Relaxed surfaces of BAs (P63mc)

Miller indices refer to the conventional cell with roughly a = 3.4 Å, c = 5.6 Å. A slab's termination, or an adsorbate's site, needn't be the most stable one. Unless it was free, the lattice is the bulk crystal's, which may come from another functional.

A (10-10) slab (14 As and 14 B atoms), relaxed in r2SCAN+rVV10 with the first 8 atoms held:
28
Lattice="3.3591 0 0 0 5.5644 0 0 0 32.3039" pbc="T T F"
B 0 2.782 13.728
As 0 4.864 13.728
B 0 0 15.667
As 0 2.081 15.667
B 1.68 2.782 16.637
As 1.68 4.864 16.637
B 1.68 0 18.576
As 1.68 2.081 18.576
As 1.68 2.091 6.873
B 1.68 0.204 7.317
B 0 2.76 7.875
As 0 4.833 7.87
As 0 2.087 9.839
B 0 0.016 9.867
B 1.68 2.777 10.816
As 1.68 4.86 10.818
B 1.68 0.004 12.76
As 1.68 2.083 12.758
B 0 2.787 19.544
As 0 4.865 19.546
As 0 2.078 21.486
B 0 5.559 21.488
B 1.68 2.799 22.437
As 1.68 4.87 22.465
As 1.68 2.05 24.434
B 1.68 5.542 24.429
B 0 2.986 24.987
As 0 4.874 25.431
